Relaxed surfaces of Ba3Al12S20 (Pmn21)

Miller indices refer to the conventional cell with roughly a = 14.9 Å, b = 18.6 Å, c = 5.9 Å. A slab's termination, or an adsorbate's site, needn't be the most stable one. Unless it was free, the lattice is the bulk crystal's, which may come from another functional.

A (101) slab (48 Al, 12 Ba and 80 S atoms), relaxed in r2SCAN with the first 50 atoms held:
140
Lattice="15.8767 0 0 0 18.6166 0 0 0 25.997" pbc="T T F"
S 14.179 1.082 11.247
S 6.184 5.158 11.222
S 14.122 13.458 11.222
S 6.241 17.534 11.247
S 14.152 7.354 11.28
S 6.214 11.262 11.28
Al 5.704 7.353 11.59
Al 13.643 11.263 11.59
S 7.894 8.215 11.704
S 15.833 10.402 11.704
Al 6.058 1.063 11.842
Al 13.986 5.192 11.838
Al 6.048 13.424 11.838
Al 13.996 17.554 11.842
S 8.115 2.109 11.867
S 0.186 4.207 11.866
S 8.124 14.41 11.866
S 0.177 16.508 11.867
Al 7.811 4.324 12.438
Al 15.843 8.248 12.434
Al 7.905 10.368 12.434
Al 15.749 14.293 12.438
Al 15.781 1.996 12.463
Al 7.842 16.621 12.463
S 1.956 1.205 12.606
S 9.899 5.045 12.609
S 2.088 7.645 12.573
S 10.026 10.971 12.573
S 1.961 13.572 12.609
S 9.894 17.411 12.606
Ba 11.463 2.08 13.395
Ba 3.528 4.13 13.388
Ba 11.466 14.487 13.388
Ba 3.525 16.536 13.395
Ba 11.427 8.024 13.486
Ba 3.489 10.593 13.486
S 5.133 7.645 13.795
S 13.071 10.971 13.795
S 5.205 1.205 13.91
S 13.137 5.045 13.908
S 5.199 13.572 13.908
S 13.143 17.411 13.91
S 14.939 2.109 14.606
S 6.995 4.207 14.599
S 15.211 8.215 14.641
S 7.273 10.402 14.641
S 14.933 14.41 14.599
S 7.001 16.508 14.606
Al 6.761 8.248 15.161
Al 14.699 10.368 15.161
S 15.322 4.97 8.203
S 7.384 13.646 8.203
S 7.31 1.196 8.255
S 7.267 7.544 8.268
Ba 14.57 7.954 8.297
Ba 6.632 10.663 8.297
S 15.205 11.072 8.268
S 15.248 17.42 8.255
Ba 14.223 1.921 8.378
Ba 6.188 4.208 8.41
Ba 14.126 14.409 8.41
Ba 6.284 16.696 8.378
S 1.384 2.179 8.967
S 9.281 4.082 8.968
S 1.687 8.375 9.008
S 9.625 10.241 9.008
S 1.343 14.535 8.968
S 9.322 16.438 8.967
Al 8.921 1.931 9.525
Al 1.054 4.329 9.53
Al 8.953 8.146 9.533
Al 1.015 10.471 9.533
Al 8.993 14.287 9.53
Al 0.982 16.686 9.525
S 10.935 1.004 9.886
S 3.068 5.231 9.921
S 11.006 13.386 9.921
S 2.996 17.613 9.886
S 10.967 7.228 9.957
S 3.029 11.389 9.957
Al 2.673 1.13 10.446
Al 10.621 5.083 10.445
Al 2.682 13.533 10.445
Al 10.612 17.486 10.446
Al 3.119 7.425 10.517
Al 11.057 11.192 10.517
S 4.636 2.225 10.626
S 12.59 3.981 10.628
S 4.652 14.636 10.628
S 12.574 16.392 10.626
S 8.886 0.999 15.132
S 1.005 5.268 15.096
S 8.943 13.348 15.096
S 0.947 17.618 15.132
Al 6.963 1.975 15.163
Al 14.945 4.352 15.154
Al 7.007 14.264 15.154
Al 14.901 16.642 15.163
S 8.783 7.363 15.261
S 0.844 11.253 15.261
Al 3.804 7.411 15.917
Al 11.743 11.206 15.917
Al 1.128 7.319 16.032
Al 9.067 11.298 16.032
Al 0.703 0.973 16.082
Al 4.205 1.046 16.112
S 2.45 2.306 16.091
S 10.352 3.964 16.072
Al 12.141 5.161 16.126
Al 8.605 5.327 16.104
Al 0.667 13.289 16.104
Al 4.203 13.456 16.126
S 2.413 14.652 16.072
S 10.389 16.31 16.091
Al 8.641 17.644 16.082
Al 12.144 17.571 16.112
S 3.938 5.238 16.469
S 11.876 13.378 16.469
S 11.884 1.086 16.586
S 11.991 7.29 16.63
S 4.053 11.327 16.63
S 3.946 17.531 16.586
Al 13.859 1.928 16.923
Al 5.874 4.389 16.919
Al 14.025 8.078 16.914
Al 6.087 10.539 16.914
Al 13.813 14.228 16.919
Al 5.921 16.688 16.923
S 5.623 8.319 17.108
S 13.561 10.298 17.108
S 5.911 2.111 17.183
S 13.898 4.199 17.191
S 5.96 14.418 17.191
S 13.85 16.506 17.183
S 15.83 7.48 17.935
S 7.891 11.136 17.935
S 15.472 0.999 17.984
S 7.517 5.232 18.013
S 15.455 13.384 18.013
S 7.534 17.617 17.984

A (010) slab (24 Al, 6 Ba and 40 S atoms), relaxed in r2SCAN with the first 28 atoms held:
70
Lattice="5.9139 0 0 0 14.7342 0 0 0 32.2968" pbc="T T F"
Ba 0.012 0 12.018
S 5.81 7.367 12.117
S 2.851 0 13.95
S 2.806 3.691 14.039
S 2.806 11.044 14.039
Ba 2.977 7.367 14.068
Al 0.504 3.708 14.153
Al 0.504 11.026 14.153
S 5.786 1.75 14.943
S 5.786 12.984 14.943
Al 3.549 1.772 15.086
S 5.885 5.647 15.066
S 5.885 9.087 15.066
Al 3.549 12.962 15.086
S 2.928 1.72 17.231
Al 0.592 5.595 17.211
Al 0.592 9.139 17.211
S 2.928 13.014 17.231
S 2.829 5.617 17.354
S 2.829 9.117 17.354
Al 3.46 3.659 18.144
Al 3.46 11.075 18.144
Ba 0.02 0 18.229
S 5.763 3.676 18.257
S 5.808 7.367 18.346
S 5.763 11.058 18.257
S 2.854 0 20.18
Ba 2.969 7.367 20.278
S 2.842 3.263 7.555
S 2.842 11.472 7.555
Al 0.872 3.423 8.406
Al 0.872 11.311 8.406
Al 3.47 1.353 8.718
Ba 3.308 7.367 8.654
Al 3.47 13.382 8.718
S 0.205 5.565 8.753
S 0.205 9.169 8.753
S 5.745 1.618 8.861
S 5.745 13.117 8.861
S 2.819 1.691 10.942
S 2.819 13.043 10.942
Al 0.599 5.594 10.973
Al 0.599 9.14 10.973
S 2.836 5.615 11.198
S 2.836 9.119 11.198
Al 3.448 3.558 11.835
Al 3.448 11.177 11.835
S 5.752 3.679 11.954
S 5.752 11.055 11.954
S 2.795 3.688 20.343
S 2.795 11.046 20.343
Al 0.491 3.81 20.462
Al 0.491 10.925 20.462
S 5.793 1.752 21.099
S 5.793 12.982 21.099
Al 3.556 1.773 21.323
Al 3.556 12.961 21.323
S 5.776 5.676 21.355
S 5.776 9.058 21.355
S 2.788 5.749 23.436
S 2.788 8.985 23.436
S 3.162 1.802 23.544
S 3.162 12.932 23.544
Ba 0.351 0 23.642
Al 0.514 6.015 23.578
Al 0.514 8.72 23.578
Al 3.829 3.944 23.891
Al 3.829 10.79 23.891
S 5.799 4.104 24.742
S 5.799 10.63 24.742

A (100) slab (24 Al, 6 Ba and 40 S atoms), relaxed in r2SCAN with the first 24 atoms held:
70
Lattice="5.9139 0 0 0 18.6166 0 0 0 29.1841" pbc="T T F"
S 2.737 8.215 11.842
Al 3.549 1.063 13.495
S 5.786 1.205 13.517
Al 3.549 13.424 13.506
S 5.786 13.572 13.523
S 2.928 17.534 13.547
S 2.927 5.158 13.609
S 5.706 7.645 13.626
S 2.969 11.262 13.56
Al 3.447 7.353 13.917
S 2.851 2.198 15.267
Ba 0.012 4.13 15.267
Ba 0.118 10.593 15.267
S 2.854 14.585 15.267
Ba 0.02 16.536 15.267
Al 3.447 7.353 16.617
S 2.927 5.158 16.925
S 5.706 7.645 16.908
Al 3.549 1.063 17.039
S 5.786 1.205 17.017
S 2.969 11.262 16.974
Al 3.549 13.424 17.028
S 5.786 13.572 17.012
S 2.928 17.534 16.987
S 0.034 16.325 7.628
S 0.005 3.947 7.669
Ba 3.228 2.236 8.367
Ba 3.264 14.646 8.37
Ba 3.106 8.195 8.649
Al 0.363 10.985 9.092
Al 0.535 17.376 9.436
Al 0.521 5.017 9.461
S 0.041 13.313 9.501
S 0.009 0.97 9.561
S 0.047 7.249 9.601
S 2.768 11.09 9.599
S 2.809 5.083 9.652
S 2.817 17.48 9.652
S 5.74 10.371 11.435
Al 0.457 1.92 11.511
S 5.741 4.137 11.512
Al 0.444 14.225 11.46
S 5.746 16.456 11.486
S 2.773 2.124 11.591
Al 3.451 4.339 11.649
Al 0.431 8.222 11.607
Al 3.472 10.409 11.573
S 2.771 14.442 11.593
Al 3.464 16.652 11.599
S 2.749 8.213 18.67
S 2.809 2.085 18.934
S 5.748 4.217 18.885
Al 3.426 4.293 18.91
Al 0.475 8.256 18.913
S 5.728 10.438 18.947
S 2.812 14.401 18.943
Al 3.432 16.603 18.946
S 5.75 16.553 18.905
Al 0.521 2.031 18.973
Al 3.417 10.351 18.964
Al 0.519 14.37 18.994
Al 0.861 5.549 20.383
Al 0.854 17.906 20.397
Al 0.846 11.671 20.501
S 5.756 7.371 20.837
S 5.767 1.115 20.876
S 2.837 4.973 20.937
S 5.805 13.533 20.944
S 2.818 11.01 20.991
S 2.83 17.315 20.951
